Relaxed structures: Pm-3n Mo3Si(100) on Pm-3m HfRu(100)

4 cells of Mo3Si(100) on 9 of HfRu(100), with [001] along [010]; the film is strained by −1.1% and −1.1% in the plane and +0.7% along its normal. The learned potential PET-MAD placed the film on the substrate, for up to three pairs of terminations. DFT then relaxed up to 6 Å on each side of the interface, with the rest of the substrate held and the rest of the film rigid, and the same atoms of each slab alone.

The interface (36 Hf, 60 Mo, 36 Ru and 20 Si atoms), relaxed in r2SCAN+rVV10:
152
Lattice="9.6583 0 0 0 9.6583 0 0 0 38.4" pbc="T T F"
Hf 0.003 0.003 7.504
Hf 3.222 0.003 7.504
Hf 6.442 0.003 7.504
Hf 0.003 3.223 7.504
Hf 3.222 3.223 7.504
Hf 6.442 3.223 7.504
Hf 0.003 6.442 7.504
Hf 3.222 6.442 7.504
Hf 6.442 6.442 7.504
Ru 1.61 1.608 9.043
Ru 4.83 1.608 9.043
Ru 8.049 1.608 9.043
Ru 1.61 4.827 9.043
Ru 4.83 4.827 9.043
Ru 8.049 4.827 9.043
Ru 1.61 8.047 9.043
Ru 4.83 8.047 9.043
Ru 8.049 8.047 9.043
Hf 0.003 0 10.731
Hf 3.222 0 10.731
Hf 6.441 0 10.731
Hf 0.003 3.219 10.731
Hf 3.222 3.219 10.731
Hf 6.441 3.219 10.731
Hf 0.003 6.439 10.731
Hf 3.222 6.439 10.731
Hf 6.441 6.439 10.731
Ru 1.61 1.61 12.333
Ru 4.829 1.61 12.333
Ru 8.049 1.61 12.333
Ru 1.61 4.829 12.333
Ru 4.829 4.829 12.333
Ru 8.049 4.829 12.333
Ru 1.61 8.049 12.333
Ru 4.829 8.049 12.333
Ru 8.049 8.049 12.333
Hf 3.219 3.221 13.882
Hf 3.22 6.454 13.884
Hf 3.218 0.011 14.043
Hf 6.445 0.01 13.975
Hf 9.651 0.01 13.976
Hf 6.444 3.222 13.956
Hf 9.653 3.223 13.959
Hf 6.445 6.455 13.956
Hf 9.652 6.455 13.958
Ru 1.588 4.851 15.449
Ru 4.854 4.851 15.442
Ru 1.573 8.107 15.548
Ru 4.863 8.108 15.545
Ru 1.578 1.591 15.557
Ru 4.858 1.591 15.555
Ru 8.049 1.616 15.572
Ru 8.049 4.848 15.551
Ru 8.049 8.08 15.575
Hf 3.218 3.103 16.914
Hf 3.219 6.637 16.918
Hf 0.009 0.026 17.244
Hf 6.425 0.026 17.243
Hf 6.446 3.247 17.196
Hf 9.651 3.253 17.205
Hf 6.444 6.472 17.203
Hf 9.654 6.466 17.21
Hf 3.216 0.052 18.006
Ru 1.969 4.874 18.302
Ru 4.497 4.874 18.282
Ru 8.035 4.86 18.714
Ru 8.043 1.682 18.798
Ru 8.045 8.049 18.809
Ru 1.708 2.122 19.007
Ru 4.721 2.119 19.002
Ru 1.713 7.633 19.023
Ru 4.715 7.636 19.019
Mo 0.595 0.061 19.963
Mo 5.83 0.061 19.961
Mo 0.567 4.921 20.135
Mo 5.842 4.919 20.151
Mo 3.208 3.702 21.045
Mo 3.208 6.112 21.057
Mo 3.209 1.24 21.266
Si 0.774 2.502 21.252
Si 5.64 2.501 21.255
Mo 8.035 3.66 21.343
Mo 8.035 6.168 21.341
Si 0.772 7.321 21.265
Si 5.642 7.322 21.268
Mo 3.209 8.576 21.263
Mo 8.038 1.274 21.456
Mo 8.038 8.553 21.457
Mo 0.787 0.086 22.442
Mo 5.63 0.086 22.442
Mo 0.788 4.914 22.526
Mo 5.628 4.914 22.535
Si 3.207 4.916 23.604
Si 3.208 0.086 23.704
Mo 2.005 2.511 23.679
Mo 4.412 2.511 23.681
Si 8.038 4.918 23.731
Mo 2.006 7.32 23.68
Mo 4.412 7.321 23.683
Si 8.038 0.09 23.8
Mo 6.823 2.506 23.761
Mo 9.253 2.507 23.76
Mo 6.825 7.329 23.763
Mo 9.251 7.328 23.762
Mo 0.818 0.088 24.948
Mo 5.599 0.088 24.948
Mo 0.812 4.918 24.967
Mo 5.604 4.918 24.971
Mo 3.208 1.296 26.172
Mo 8.037 1.296 26.172
Si 0.793 2.502 26.172
Si 5.622 2.502 26.172
Mo 3.209 3.709 26.172
Mo 8.038 3.709 26.172
Mo 3.208 6.126 26.172
Mo 8.037 6.126 26.172
Si 0.793 7.331 26.172
Si 5.622 7.331 26.172
Mo 3.209 8.539 26.172
Mo 8.038 8.539 26.172
Mo 0.794 0.087 27.423
Mo 5.624 0.087 27.423
Mo 0.794 4.917 27.423
Mo 5.624 4.917 27.423
Si 3.209 0.089 28.577
Si 8.038 0.089 28.577
Mo 1.996 2.503 28.57
Mo 4.419 2.501 28.57
Mo 6.825 2.503 28.57
Mo 9.248 2.501 28.57
Si 3.209 4.919 28.577
Si 8.038 4.919 28.577
Mo 1.996 7.332 28.57
Mo 4.419 7.331 28.57
Mo 6.825 7.332 28.57
Mo 9.248 7.331 28.57
Mo 0.796 0.089 30.005
Mo 5.625 0.089 30.005
Mo 0.796 4.919 30.005
Mo 5.625 4.919 30.005
Mo 3.21 1.329 30.849
Mo 8.039 1.329 30.849
Mo 3.213 3.671 30.849
Mo 8.043 3.671 30.849
Mo 3.21 6.158 30.849
Mo 8.039 6.158 30.849
Mo 3.213 8.5 30.849
Mo 8.043 8.5 30.849
Si 0.795 2.504 30.963
Si 5.625 2.504 30.963
Si 0.795 7.333 30.963
Si 5.625 7.333 30.963

The strained slab of Pm-3n Mo3Si(100) alone (60 Mo and 20 Si atoms), relaxed in r2SCAN+rVV10:
80
Lattice="9.6583 0 0 0 9.6583 0 0 0 24" pbc="T T F"
Mo 0.8 0.322 6.619
Mo 5.632 0.323 6.619
Mo 0.8 5.152 6.619
Mo 5.632 5.152 6.619
Si 0.801 2.737 7.575
Si 5.632 2.738 7.575
Si 0.801 7.567 7.575
Si 5.632 7.567 7.575
Mo 3.216 1.536 7.744
Mo 8.045 1.534 7.743
Mo 3.216 3.939 7.744
Mo 8.046 3.942 7.743
Mo 3.216 6.365 7.744
Mo 8.045 6.363 7.743
Mo 3.216 8.769 7.744
Mo 8.046 8.771 7.743
Mo 0.802 0.323 8.936
Mo 5.631 0.323 8.936
Mo 0.802 5.152 8.936
Mo 5.631 5.153 8.936
Si 3.216 0.323 10.145
Si 8.045 0.323 10.145
Mo 2.008 2.738 10.138
Mo 4.425 2.738 10.138
Mo 6.837 2.738 10.138
Mo 9.254 2.738 10.138
Si 3.216 5.153 10.145
Si 8.045 5.153 10.145
Mo 2.008 7.567 10.138
Mo 4.425 7.567 10.138
Mo 6.837 7.567 10.138
Mo 9.254 7.567 10.138
Mo 0.802 0.323 11.415
Mo 5.631 0.323 11.415
Mo 0.802 5.152 11.415
Mo 5.631 5.152 11.415
Mo 3.216 1.532 12.605
Mo 8.045 1.532 12.605
Si 0.801 2.738 12.604
Si 5.63 2.738 12.604
Mo 3.217 3.945 12.605
Mo 8.046 3.945 12.605
Mo 3.216 6.361 12.605
Mo 8.045 6.361 12.605
Si 0.801 7.567 12.604
Si 5.63 7.567 12.604
Mo 3.217 8.774 12.605
Mo 8.046 8.774 12.605
Mo 0.802 0.323 13.856
Mo 5.631 0.323 13.856
Mo 0.802 5.152 13.856
Mo 5.631 5.152 13.856
Si 3.217 0.325 15.01
Si 8.046 0.325 15.01
Mo 2.004 2.738 15.002
Mo 4.427 2.737 15.002
Mo 6.833 2.738 15.002
Mo 9.256 2.737 15.002
Si 3.217 5.154 15.01
Si 8.046 5.154 15.01
Mo 2.004 7.567 15.002
Mo 4.427 7.566 15.002
Mo 6.833 7.567 15.002
Mo 9.256 7.566 15.002
Mo 0.804 0.325 16.438
Mo 5.633 0.325 16.438
Mo 0.804 5.154 16.438
Mo 5.633 5.154 16.438
Mo 3.218 1.565 17.282
Mo 8.047 1.565 17.282
Mo 3.221 3.906 17.281
Mo 8.05 3.906 17.281
Mo 3.218 6.394 17.282
Mo 8.047 6.394 17.282
Mo 3.221 8.736 17.281
Mo 8.05 8.736 17.281
Si 0.803 2.739 17.395
Si 5.632 2.739 17.395
Si 0.803 7.568 17.395
Si 5.632 7.568 17.395

The interface (36 Hf, 60 Mo, 36 Ru and 20 Si atoms), relaxed in r2SCAN+rVV10:
152
Lattice="9.6583 0 0 0 9.6583 0 0 0 38.4" pbc="T T F"
Hf 0.003 0.003 7.223
Hf 3.222 0.003 7.223
Hf 6.442 0.003 7.223
Hf 0.003 3.223 7.223
Hf 3.222 3.223 7.223
Hf 6.442 3.223 7.223
Hf 0.003 6.442 7.223
Hf 3.222 6.442 7.223
Hf 6.442 6.442 7.223
Ru 1.61 1.608 8.762
Ru 4.83 1.608 8.762
Ru 8.049 1.608 8.762
Ru 1.61 4.827 8.762
Ru 4.83 4.827 8.762
Ru 8.049 4.827 8.762
Ru 1.61 8.047 8.762
Ru 4.83 8.047 8.762
Ru 8.049 8.047 8.762
Hf 0.003 0 10.45
Hf 3.222 0 10.45
Hf 6.441 0 10.45
Hf 0.003 3.219 10.45
Hf 3.222 3.219 10.45
Hf 6.441 3.219 10.45
Hf 0.003 6.439 10.45
Hf 3.222 6.439 10.45
Hf 6.441 6.439 10.45
Ru 1.61 1.61 12.053
Ru 4.829 1.61 12.053
Ru 8.049 1.61 12.053
Ru 1.61 4.829 12.053
Ru 4.829 4.829 12.053
Ru 8.049 4.829 12.053
Ru 1.61 8.049 12.053
Ru 4.829 8.049 12.053
Ru 8.049 8.049 12.053
Hf 3.219 0.001 13.63
Hf 6.435 0.001 13.645
Hf 9.65 0.001 13.638
Hf 3.218 3.23 13.693
Hf 6.435 3.231 13.723
Hf 9.651 3.23 13.692
Hf 3.218 6.43 13.693
Hf 6.435 6.429 13.724
Hf 9.651 6.43 13.692
Ru 1.601 1.627 15.195
Ru 4.829 1.628 15.232
Ru 8.034 1.625 15.234
Ru 1.601 8.034 15.195
Ru 4.829 8.034 15.232
Ru 8.034 8.037 15.234
Ru 1.601 4.831 15.251
Ru 4.831 4.831 15.325
Ru 8.031 4.831 15.325
Hf 0.002 0.003 16.779
Hf 3.193 0.003 16.753
Hf 6.422 0.003 16.789
Hf 9.634 3.221 16.947
Hf 9.633 6.442 16.948
Hf 3.224 3.23 16.951
Hf 3.225 6.434 16.95
Hf 6.423 3.219 17.075
Hf 6.424 6.444 17.077
Ru 1.616 1.528 18.239
Ru 1.617 8.137 18.239
Ru 4.753 1.426 18.348
Ru 1.589 4.833 18.343
Ru 4.753 8.239 18.347
Ru 8.058 1.442 18.355
Ru 8.059 8.224 18.354
Ru 4.795 4.831 18.622
Ru 8.075 4.829 18.56
Si 6.527 0.005 19.981
Si 1.72 0.005 20.201
Mo 0.506 2.473 20.396
Mo 2.926 2.485 20.36
Si 6.524 4.835 20.428
Mo 0.506 7.196 20.397
Mo 2.926 7.183 20.359
Mo 5.367 2.509 20.461
Mo 7.743 2.521 20.51
Mo 7.743 7.147 20.509
Mo 5.367 7.16 20.462
Si 1.729 4.834 20.6
Mo 4.144 0.006 21.246
Mo 8.948 0.006 21.285
Mo 8.961 4.835 21.438
Mo 4.131 4.834 21.453
Mo 1.718 1.213 22.711
Mo 6.545 1.203 22.748
Mo 1.718 8.457 22.711
Mo 6.545 8.467 22.748
Si 4.123 2.397 22.761
Si 8.973 2.403 22.787
Mo 1.72 3.615 22.835
Mo 6.542 3.628 22.835
Mo 6.542 6.042 22.835
Mo 1.72 6.055 22.835
Si 4.122 7.273 22.761
Si 8.973 7.266 22.787
Mo 4.132 0.006 23.877
Mo 8.959 0.006 23.879
Mo 8.964 4.835 23.95
Mo 4.127 4.835 23.953
Si 1.717 0.006 25.204
Si 6.546 0.006 25.204
Mo 0.509 2.42 25.203
Mo 2.923 2.421 25.203
Mo 5.338 2.42 25.203
Mo 7.752 2.421 25.203
Si 1.717 4.835 25.204
Si 6.546 4.835 25.204
Mo 0.509 7.249 25.203
Mo 2.923 7.25 25.203
Mo 5.338 7.249 25.203
Mo 7.752 7.25 25.203
Mo 4.132 0.006 26.405
Mo 8.961 0.006 26.405
Mo 4.132 4.835 26.405
Mo 8.961 4.835 26.405
Mo 1.717 1.211 27.647
Mo 6.546 1.211 27.647
Si 4.133 2.422 27.644
Si 8.962 2.422 27.644
Mo 1.718 3.63 27.649
Mo 6.548 3.63 27.649
Mo 1.717 6.04 27.647
Mo 6.546 6.04 27.647
Si 4.133 7.251 27.644
Si 8.962 7.251 27.644
Mo 1.718 8.46 27.649
Mo 6.548 8.46 27.649
Mo 4.134 0.006 28.877
Mo 8.963 0.006 28.877
Mo 4.134 4.835 28.877
Mo 8.963 4.835 28.877
Mo 0.506 2.425 30.038
Mo 2.931 2.424 30.038
Mo 5.335 2.425 30.038
Mo 7.76 2.424 30.038
Mo 0.506 7.254 30.038
Mo 2.931 7.253 30.038
Mo 5.335 7.254 30.038
Mo 7.76 7.253 30.038
Si 1.719 0.011 30.201
Si 6.548 0.011 30.201
Si 1.719 4.84 30.201
Si 6.548 4.84 30.201
Mo 4.136 -0.001 31.204
Mo 8.965 -0.001 31.204
Mo 4.136 4.829 31.204
Mo 8.965 4.829 31.204

The strained slab of Pm-3n Mo3Si(100) alone (60 Mo and 20 Si atoms), relaxed in r2SCAN+rVV10:
80
Lattice="9.6583 0 0 0 9.6583 0 0 0 24" pbc="T T F"
Si 1.669 0.014 6.545
Si 6.498 0.014 6.545
Si 1.669 4.843 6.545
Si 6.499 4.843 6.545
Mo 0.474 2.426 6.673
Mo 2.866 2.43 6.676
Mo 5.303 2.427 6.673
Mo 7.695 2.43 6.676
Mo 0.474 7.255 6.673
Mo 2.866 7.259 6.676
Mo 5.303 7.255 6.673
Mo 7.695 7.259 6.676
Mo 4.084 0.014 7.527
Mo 8.914 0.014 7.527
Mo 4.084 4.843 7.527
Mo 8.914 4.843 7.527
Mo 1.67 1.218 8.981
Mo 6.499 1.218 8.981
Si 4.085 2.429 8.977
Si 8.914 2.429 8.977
Mo 1.669 3.639 8.981
Mo 6.498 3.639 8.981
Mo 1.67 6.047 8.981
Mo 6.499 6.047 8.981
Si 4.085 7.258 8.977
Si 8.914 7.258 8.977
Mo 1.669 8.469 8.981
Mo 6.498 8.469 8.981
Mo 4.084 0.014 10.105
Mo 8.914 0.014 10.105
Mo 4.084 4.843 10.105
Mo 8.914 4.843 10.105
Si 1.671 0.014 11.399
Si 6.5 0.014 11.399
Mo 0.462 2.428 11.399
Mo 2.876 2.429 11.399
Mo 5.291 2.428 11.399
Mo 7.705 2.429 11.399
Si 1.671 4.843 11.399
Si 6.5 4.843 11.399
Mo 0.462 7.257 11.399
Mo 2.876 7.258 11.399
Mo 5.291 7.257 11.399
Mo 7.705 7.258 11.399
Mo 4.085 0.014 12.6
Mo 8.914 0.014 12.6
Mo 4.085 4.843 12.6
Mo 8.914 4.843 12.6
Mo 1.67 1.219 13.843
Mo 6.5 1.219 13.843
Si 4.086 2.43 13.839
Si 8.915 2.43 13.839
Mo 1.672 3.639 13.844
Mo 6.501 3.639 13.844
Mo 1.67 6.048 13.843
Mo 6.5 6.048 13.843
Si 4.086 7.26 13.839
Si 8.915 7.26 13.839
Mo 1.672 8.468 13.844
Mo 6.501 8.468 13.844
Mo 4.087 0.014 15.072
Mo 8.916 0.014 15.072
Mo 4.087 4.843 15.072
Mo 8.916 4.843 15.072
Mo 0.459 2.433 16.233
Mo 2.884 2.432 16.234
Mo 5.288 2.433 16.233
Mo 7.713 2.432 16.234
Mo 0.459 7.262 16.233
Mo 2.884 7.261 16.234
Mo 5.288 7.262 16.233
Mo 7.713 7.261 16.234
Si 1.672 0.019 16.396
Si 6.501 0.019 16.396
Si 1.672 4.849 16.396
Si 6.501 4.849 16.396
Mo 4.09 0.008 17.399
Mo 8.919 0.008 17.399
Mo 4.09 4.837 17.399
Mo 8.919 4.837 17.399

The interface (36 Hf, 60 Mo, 36 Ru and 20 Si atoms), relaxed in r2SCAN+rVV10:
152
Lattice="9.6583 0 0 0 9.6583 0 0 0 38.4" pbc="T T F"
Ru 1.609 1.605 7.415
Ru 4.829 1.605 7.415
Ru 8.048 1.605 7.415
Ru 1.609 4.825 7.415
Ru 4.829 4.825 7.415
Ru 8.048 4.825 7.415
Ru 1.609 8.044 7.415
Ru 4.829 8.044 7.415
Ru 8.048 8.044 7.415
Hf 0.001 3.216 8.717
Hf 3.22 3.216 8.717
Hf 6.44 3.216 8.717
Hf 0.001 6.435 8.717
Hf 3.22 6.435 8.717
Hf 6.44 6.435 8.717
Hf 0.001 9.654 8.717
Hf 3.22 9.654 8.717
Hf 6.44 9.654 8.717
Ru 1.611 1.608 10.432
Ru 4.83 1.608 10.432
Ru 8.05 1.608 10.432
Ru 1.611 4.827 10.432
Ru 4.83 4.827 10.432
Ru 8.05 4.827 10.432
Ru 1.611 8.046 10.432
Ru 4.83 8.046 10.432
Ru 8.05 8.046 10.432
Hf 0 0 11.971
Hf 3.219 0 11.971
Hf 6.439 0 11.971
Hf 0 3.219 11.971
Hf 3.219 3.219 11.971
Hf 6.439 3.219 11.971
Hf 0 6.439 11.971
Hf 3.219 6.439 11.971
Hf 6.439 6.439 11.971
Ru 1.619 1.588 13.629
Ru 4.82 1.588 13.629
Ru 8.048 1.591 13.604
Ru 1.616 4.823 13.596
Ru 4.822 4.823 13.596
Ru 8.048 4.827 13.587
Ru 1.617 8.053 13.628
Ru 4.821 8.053 13.628
Ru 8.048 8.053 13.612
Hf 0.015 3.2 15.13
Hf 6.423 3.2 15.13
Hf 3.219 3.192 15.208
Hf 3.219 6.441 15.207
Hf 0.015 6.45 15.179
Hf 6.423 6.45 15.179
Hf 0.015 9.641 15.236
Hf 6.423 9.641 15.236
Hf 3.219 9.633 15.294
Ru 8.048 4.816 16.691
Ru 8.048 1.587 16.77
Ru 1.599 4.808 16.755
Ru 4.838 4.808 16.755
Ru 8.048 8.052 16.815
Ru 1.606 1.588 16.895
Ru 4.831 1.588 16.895
Ru 1.595 8.014 16.893
Ru 4.842 8.014 16.893
Hf 6.551 3.275 18.26
Hf 9.544 3.275 18.26
Hf 3.218 6.263 18.402
Hf 6.562 6.355 18.434
Hf 9.533 6.356 18.434
Hf 6.499 0.002 18.548
Hf 9.595 0.003 18.549
Hf 3.218 3.207 18.464
Hf 3.219 9.649 18.625
Mo 1.395 7.649 20.048
Mo 5.041 7.647 20.048
Mo 1.031 2.349 20.182
Mo 5.403 2.348 20.181
Mo 8.044 1.341 21.139
Si 0.823 4.977 21.101
Si 5.609 4.976 21.099
Mo 8.046 3.791 21.199
Mo 8.046 8.582 21.15
Si 0.797 0.118 21.287
Si 5.635 0.118 21.286
Mo 8.043 6.173 21.293
Mo 3.216 1.425 21.414
Mo 3.216 3.84 21.413
Mo 3.216 6.181 21.49
Mo 3.216 8.664 21.549
Mo 0.775 7.377 22.539
Mo 5.657 7.377 22.54
Mo 0.795 2.59 22.571
Mo 5.637 2.59 22.571
Mo 6.849 0.153 23.7
Mo 9.241 0.154 23.701
Si 8.045 2.566 23.688
Mo 6.836 4.975 23.715
Mo 9.254 4.976 23.715
Si 8.045 7.402 23.723
Mo 2.002 0.17 23.818
Mo 4.429 0.17 23.818
Si 3.216 2.575 23.794
Mo 1.994 4.984 23.796
Mo 4.438 4.984 23.796
Si 3.216 7.396 23.833
Mo 0.781 2.568 25.005
Mo 5.651 2.568 25.005
Mo 0.777 7.402 24.985
Mo 5.655 7.402 24.986
Si 0.801 0.156 26.215
Si 5.63 0.156 26.215
Mo 3.217 1.363 26.215
Mo 8.046 1.363 26.215
Mo 3.216 3.779 26.215
Mo 8.045 3.779 26.215
Si 0.801 4.985 26.215
Si 5.63 4.985 26.215
Mo 3.217 6.192 26.215
Mo 8.046 6.192 26.215
Mo 3.216 8.608 26.215
Mo 8.045 8.608 26.215
Mo 0.802 2.57 27.466
Mo 5.631 2.57 27.466
Mo 0.802 7.399 27.466
Mo 5.631 7.399 27.466
Mo 2.004 0.157 28.612
Mo 4.427 0.155 28.613
Mo 6.833 0.157 28.612
Mo 9.256 0.155 28.613
Si 3.217 2.572 28.62
Si 8.046 2.572 28.62
Mo 2.004 4.986 28.612
Mo 4.427 4.984 28.613
Mo 6.833 4.986 28.612
Mo 9.256 4.984 28.613
Si 3.217 7.401 28.62
Si 8.046 7.401 28.62
Mo 0.804 2.572 30.048
Mo 5.633 2.572 30.048
Mo 0.804 7.402 30.048
Mo 5.633 7.402 30.048
Mo 3.221 1.325 30.892
Mo 8.05 1.325 30.892
Mo 3.218 3.812 30.892
Mo 8.047 3.812 30.892
Mo 3.221 6.154 30.892
Mo 8.05 6.154 30.892
Mo 3.218 8.641 30.892
Mo 8.047 8.641 30.892
Si 0.803 0.157 31.006
Si 5.632 0.157 31.006
Si 0.803 4.986 31.006
Si 5.632 4.986 31.006
